Relaxed surfaces of PbI3Li (P3m1)

Miller indices refer to the conventional cell with roughly a = 4.5 Å, c = 10.7 Å. A slab's termination, or an adsorbate's site, needn't be the most stable one. Unless it was free, the lattice is the bulk crystal's, which may come from another functional.

A (11-20) slab (18 I, 6 Li and 6 Pb atoms), relaxed in r2SCAN+rVV10:
30
Lattice="7.9333 0 0 0 10.6227 0 0 0 25.8708" pbc="T T F"
I 7.904 5.344 6.94
I 2.774 1.762 7.042
Pb 7.93 10.607 7.302
I 5.411 8.77 7.459
Li 2.184 4.35 7.896
Li 6.631 5.546 9.234
Pb 4.036 0.1 9.376
I 6.789 1.902 9.363
I 1.374 8.846 9.357
I 3.954 5.328 9.634
I 0.005 5.466 11.625
I 5.261 8.805 11.818
Pb 7.921 10.597 11.827
I 2.611 1.905 11.909
Li 2.635 4.933 11.966
Li 6.601 4.933 13.905
I 6.577 1.905 13.962
Pb 3.955 10.597 14.044
I 1.294 8.805 14.053
I 3.972 5.466 14.246
I 7.92 5.328 16.237
Pb 0.069 0.1 16.495
I 2.822 1.902 16.508
I 5.341 8.846 16.514
Li 2.664 5.546 16.637
Li 6.15 4.35 17.975
I 1.444 8.77 18.412
Pb 3.964 10.607 18.569
I 6.741 1.762 18.829
I 3.937 5.344 18.931

A (11-20) slab (27 I, 9 Li and 9 Pb atoms), relaxed in r2SCAN+rVV10 with the first 15 atoms held:
45
Lattice="7.9333 0 0 0 10.6227 0 0 0 32.7412" pbc="T T F"
I 6.611 1.892 14.08
Li 6.611 4.912 14.08
I 3.967 5.432 14.08
I 1.322 8.786 14.08
Pb 3.967 10.612 14.08
I 2.644 1.892 16.371
Li 2.644 4.912 16.371
I 0 5.432 16.371
I 5.289 8.786 16.371
Pb 0 10.612 16.371
I 6.611 1.892 18.661
Li 6.611 4.912 18.661
I 3.967 5.432 18.661
I 1.322 8.786 18.661
Pb 3.967 10.612 18.661
I 2.754 1.733 7.036
I 7.882 5.349 6.998
Pb 7.916 10.58 7.327
I 5.403 8.761 7.436
Li 2.184 4.325 7.853
Li 6.624 5.557 9.307
Pb 4.027 0.088 9.384
I 6.78 1.889 9.39
I 1.355 8.831 9.411
I 3.933 5.347 9.572
I 7.888 5.418 11.732
I 2.606 1.899 11.846
I 5.273 8.82 11.8
Pb 7.928 10.609 11.825
Li 2.596 4.887 11.857
I 2.606 1.899 20.895
Li 2.596 4.887 20.884
I 5.273 8.82 20.941
Pb 7.928 10.609 20.916
I 7.888 5.418 21.009
I 3.933 5.347 23.169
I 1.355 8.831 23.331
Pb 4.027 0.088 23.357
I 6.78 1.889 23.351
Li 6.624 5.557 23.434
Li 2.184 4.325 24.888
I 5.403 8.761 25.305
Pb 7.916 10.58 25.414
I 2.754 1.733 25.705
I 7.882 5.349 25.744
